Relaxed structures from a DFT study of the aqueous equilibrium [Ru(OH)4(H2O)2] ⇌ [Ru(OH)5(H2O)]⁻ + H⁺

They can include metastable forms and fragments. Learned potentials proposed many of the starting structures.

A dissolved species with 12 outer waters (31 H, 18 O and 1 Ru atoms, charge -1, triplet), relaxed in B3LYP-D4 in a continuum of water:
50
pbc="F F F"
Ru 0.03 0.444 -0.065
O 1.148 1.374 1.238
O -1.239 -0.56 -1.486
O -1.551 1.563 0.36
O 0.613 1.727 -1.474
O -0.523 -0.856 1.348
O 1.497 -0.764 -0.64
H 1.627 2.091 0.789
H -2.189 -0.439 -1.228
H -1.089 -1.544 -1.546
H -1.504 2.422 -0.11
H 0.52 1.344 -2.374
H -0.362 -0.517 2.255
H 1.489 -1.585 -0.119
O -0.744 -3.194 -1.685
H -1.526 -3.763 -1.748
H -0.35 -3.366 -0.79
O 3.107 2.684 -0.962
H 2.205 2.375 -1.229
H 3.549 1.854 -0.677
O -0.894 3.894 -1.174
H -1.463 3.99 -1.953
H -0.27 3.148 -1.401
O -3.667 0.055 -0.418
H -3.604 -0.671 0.246
H -3.046 0.739 -0.061
O -0.318 0.187 3.985
H -0.958 0.89 3.707
H -0.813 -0.374 4.6
O 0.439 -3.228 0.737
H 0.04 -2.382 1.1
H 0.353 -3.894 1.435
O 0.464 0.62 -4.105
H -0.474 0.549 -4.336
H 0.727 -0.295 -3.835
O -1.966 2.098 2.942
H -2.908 1.938 3.105
H -1.833 1.9 1.972
O 1.342 -1.786 -3.118
H 1.469 -1.379 -2.219
H 0.615 -2.415 -2.953
O 3.112 0.077 2.519
H 2.34 0.554 2.105
H 3.449 0.683 3.195
O 4.032 0.115 -0.167
H 3.136 -0.218 -0.429
H 3.959 0.133 0.811
O -2.986 -1.9 1.432
H -2.057 -1.537 1.395
H -2.926 -2.779 1.027

A dissolved species with 12 outer waters (31 H, 18 O and 1 Ru atoms, charge -1, triplet), relaxed in B3LYP-D4 in a continuum of water:
50
pbc="F F F"
Ru -0.235 0.536 -0.317
O 0.231 1.419 1.366
O -0.709 -0.471 -2.142
O -1.962 1.483 -0.504
O 0.704 1.946 -1.372
O -1.208 -0.843 0.758
O 1.457 -0.505 -0.378
H 0.803 2.193 1.206
H -1.682 -0.398 -2.32
H -0.531 -1.452 -2.083
H -1.845 2.357 -0.93
H 1.215 1.538 -2.095
H -1.753 -0.384 1.418
H 1.363 -1.456 -0.166
O -3.654 1.423 1.641
H -2.997 1.401 2.369
H -3.086 1.464 0.833
O 3.588 0.495 0.866
H 2.829 0.089 0.356
H 4.395 0.141 0.465
O -1.054 3.891 -1.807
H -0.309 3.23 -1.758
H -1.323 3.899 -2.738
O 1.32 -3.322 0.197
H 1.027 -3.079 1.117
H 2.177 -3.766 0.281
O -2.84 -2.524 -0.556
H -2.262 -1.917 -0.018
H -2.193 -2.945 -1.152
O 2.525 0.024 -2.795
H 3.423 0.348 -2.633
H 2.192 -0.257 -1.901
O -1.489 1.393 3.45
H -0.836 1.416 2.703
H -1.34 0.538 3.881
O 0.313 -2.297 2.457
H -0.293 -1.792 1.852
H 0.945 -1.601 2.753
O -0.369 -3.115 -1.928
H 0.273 -3.282 -1.194
H -0.015 -3.575 -2.703
O 1.85 -0.038 3.05
H 2.665 -0.009 2.511
H 1.221 0.489 2.498
O -3.426 -0.216 -2.072
H -3.1 0.473 -1.442
H -3.411 -1.049 -1.548
O 2.498 3.077 0.337
H 1.892 2.754 -0.376
H 3.015 2.275 0.561
